Relaxed surfaces of UCdO4 (Cmmm)

Miller indices refer to the conventional cell with roughly a = 7.0 Å, b = 6.8 Å, c = 3.5 Å. A slab's termination, or an adsorbate's site, needn't be the most stable one. Unless it was free, the lattice is the bulk crystal's, which may come from another functional.

A (100) slab (4 Cd, 16 O and 4 U atoms), relaxed in r2SCAN:
24
Lattice="3.5264 0 0 0 6.8716 0 0 0 28.5488" pbc="T T F"
O 1.763 0 7.697
U 0 0 8.867
O 0 1.996 8.852
O 0 4.876 8.852
Cd 1.763 3.436 9.072
O 1.763 0 10.187
O 1.763 3.436 11.301
Cd 1.763 0 12.435
O 0 1.494 12.538
O 0 5.378 12.538
U 0 3.436 12.581
O 1.763 3.436 13.84
O 1.763 0 14.709
U 0 0 15.968
O 0 1.942 16.011
O 0 4.93 16.011
Cd 1.763 3.436 16.114
O 1.763 0 17.247
O 1.763 3.436 18.362
Cd 1.763 0 19.477
O 0 1.44 19.697
U 0 3.436 19.682
O 0 5.431 19.697
O 1.763 3.436 20.852
